Relaxed structures from a DFT study of these cases:
- an O dangling bond (backed by one Si) near the interface of SiO2 on Si0.75Ge0.25(001) strained to Si
- an O dangling bond (backed by one Si) with added H near the interface of SiO2 on Si0.75Ge0.25(001) strained to Si

They can include metastable forms and reference structures, such as a clean host or a free molecule. Learned potentials proposed many of the starting structures, and made any amorphous part.

A periodic cell (Ge20H6O69Si113), relaxed in r2SCAN:
208
Lattice="10.8886 0 0 0 10.8886 0 0.5327 0.1803 30.2467" pbc="T T T"
O 2.819 8.211 0.147
O 8.322 2.722 0.263
Si 4.403 4.115 0.62
Si 1.661 7.114 0.586
Si 3.943 9.331 0.62
Si 1.285 1.306 0.71
Si 9.148 9.121 0.734
Si 7.247 1.576 0.775
Si 7.456 7.392 0.754
Si 9.421 3.8 0.865
Si 2.815 5.421 1.833
Si 5.583 8.215 1.938
Si 2.831 0.056 1.961
Si 8.305 5.543 1.986
Si 0.097 8.213 1.958
Si 5.676 2.781 2.055
Si 8.295 10.858 2.096
Si 0.044 2.622 2.182
Si 4.214 1.413 3.326
Si 1.504 4.084 3.314
Si 4.204 6.783 3.25
Si 1.472 9.566 3.333
Si 6.987 4.162 3.405
Si 9.702 6.821 3.376
Si 6.855 9.559 3.406
Si 9.614 1.286 3.521
Si 2.871 8.182 4.644
Si 2.875 2.77 4.708
Ge 5.525 5.459 4.748
Si 8.299 8.198 4.711
Ge 5.51 0.031 4.786
Si 8.309 2.765 4.778
Ge 0.142 5.422 4.756
Ge 0.127 10.828 4.838
Ge 1.521 1.404 6.148
Ge 1.538 6.845 6.125
Ge 6.945 6.848 6.143
Si 4.155 9.507 6.134
Ge 6.931 1.418 6.175
Si 4.187 4.087 6.158
Si 9.663 4.068 6.175
Si 9.612 9.486 6.19
Si 5.548 2.765 7.548
Si 8.304 5.437 7.518
Si 2.867 5.456 7.539
Si 5.544 8.202 7.525
Si 11.006 8.161 7.529
Si 2.846 10.88 7.528
Si 8.294 10.895 7.544
Si 11.015 2.733 7.554
Si 4.187 1.386 8.869
Si 9.639 1.377 8.915
Si 1.513 4.077 8.892
Si 6.95 4.09 8.898
Si 4.206 6.837 8.907
Si 9.653 6.797 8.879
Si 1.479 9.521 8.885
Si 6.917 9.542 8.892
Si 8.296 8.168 10.217
Si 2.882 2.745 10.267
Si 8.3 2.751 10.291
Ge 5.573 5.444 10.288
Ge 11.003 5.409 10.271
Si 2.851 8.206 10.273
Ge 5.526 10.916 10.269
Ge 10.996 10.865 10.294
Si 9.597 9.477 11.644
Ge 1.535 1.376 11.678
Ge 6.894 1.419 11.703
Si 4.22 4.072 11.691
Si 9.656 4.067 11.703
Ge 1.514 6.798 11.673
Ge 6.978 6.836 11.695
Si 4.166 9.571 11.681
Si 11.039 2.721 13.047
Si 10.937 8.108 13.009
Si 5.558 8.24 12.995
Si 8.227 10.827 12.989
Si 2.912 5.436 13.066
Si 8.335 5.434 13.095
Si 2.859 10.908 13.133
Si 5.537 2.785 13.16
Si 9.612 1.29 14.255
Si 1.42 9.436 14.317
Si 1.555 4.06 14.404
Si 4.269 6.89 14.37
Si 6.881 9.529 14.429
Si 6.978 4.136 14.502
Si 9.647 6.801 14.499
Si 4.185 1.421 14.559
Si 10.897 10.751 15.596
Si 8.375 2.652 15.702
Si 2.808 8.163 15.699
Ge 11.091 5.411 15.816
Ge 5.771 5.74 15.838
Si 8.268 8.216 15.805
Si 3.026 2.977 15.939
Ge 5.581 10.92 15.904
O 1.069 0.877 16.329
Si 10.077 3.617 16.984
Si 4.208 4.604 17.076
Si 1.816 6.576 17.116
Si 3.96 9.616 17.095
Si 9.415 9.75 17.098
Si 7.3 1.161 17.152
O 2.321 2.632 17.442
Si 0.814 2.012 17.457
Ge 6.936 7.175 17.499
O 3.028 5.607 17.645
O 8.371 10.905 17.652
H 3.031 10.539 17.804
O 5.016 3.978 18.344
H 9.645 3.986 18.343
O 1.105 7.217 18.433
O 9.992 8.967 18.424
O 6.802 2.009 18.454
Si 5.336 8.556 18.608
O 0.341 1.246 18.802
Si 6.315 3.407 19.108
O 7.544 4.474 19.152
O 9.591 6.41 19.175
Si 10.631 7.667 19.165
Si 8.01 6.027 19.379
O 5.948 9.831 19.469
O 4.732 7.519 19.739
Si 10.909 1.218 20.379
O 5.836 3.116 20.607
O 9.311 1.13 20.702
O 11.037 8.114 20.665
O 4.662 0.781 21.01
O 0.624 2.571 21.005
O 7.761 6.335 20.969
Si 5.629 10.382 20.965
O 0.693 10.752 20.977
O 3.253 2.939 21.233
Si 4.532 7.645 21.348
Si 4.722 2.334 21.469
Si 10.934 9.411 21.623
O 7.028 10.84 21.615
O 1.55 4.895 21.74
O 3.014 7.206 21.69
Si 8.587 0.218 21.845
O 4.878 9.181 21.764
Si 1.801 3.282 21.852
O 9.355 9.683 21.889
O 5.52 6.672 22.166
Si 7.013 6.118 22.399
Si 2.34 6.032 22.583
O 6.993 4.559 22.858
O 5.235 2.516 22.994
O 0.801 9.137 23.015
O 8.765 0.969 23.26
O 3.527 5.247 23.34
O 1.821 2.709 23.364
O 7.686 6.976 23.6
O 1.377 6.679 23.702
Si 6.218 3.502 23.826
H 1.072 2.773 23.959
Si 0.672 8.043 24.195
O 10.021 7.714 24.461
Si 8.123 1.221 24.716
O 7.244 2.575 24.664
O 5.361 4.347 24.905
Si 3.961 5.146 24.882
Si 8.578 7.218 24.929
O 7.234 10.817 25.153
O 4.151 6.632 25.486
O 1.329 8.613 25.537
O 2.779 4.359 25.632
O 9.375 1.464 25.715
O 8.713 5.812 25.741
O 7.979 8.375 25.904
O 5.466 8.884 25.975
H 2.827 10.586 26.064
Si 6.922 9.58 26.163
O 0.779 2.74 26.309
Si 4.581 7.684 26.633
Si 2.152 9.43 26.663
Si 10.195 2.263 26.849
Si 2.057 3.602 26.837
O 9.381 3.622 27.211
Si 8.978 5.199 27.218
O 3.263 8.389 27.265
O 3.129 2.617 27.541
O 5.302 4.162 27.646
O 5.424 6.846 27.748
O 6.977 10.212 27.661
O 1.124 9.961 27.798
O 1.608 4.732 27.89
O 10.195 6.049 27.9
O 5.385 1.456 27.959
O 10.412 1.219 28.073
O 7.618 5.362 28.067
Si 4.574 2.828 28.231
Si 6.031 5.455 28.324
Si 6.171 0.251 28.718
Si 0.569 5.554 28.8
Si 11.048 10.79 28.796
O 9.92 9.788 29.404
O 1.382 6.768 29.494
O 5.117 10.204 29.522
H 7.707 7.327 29.568
O 7.221 0.961 29.711
O 4.42 3.125 29.821
O 10.871 4.528 29.889
O 5.763 5.377 29.929
H 2.333 2.442 29.972
O 0.971 0.366 30.108
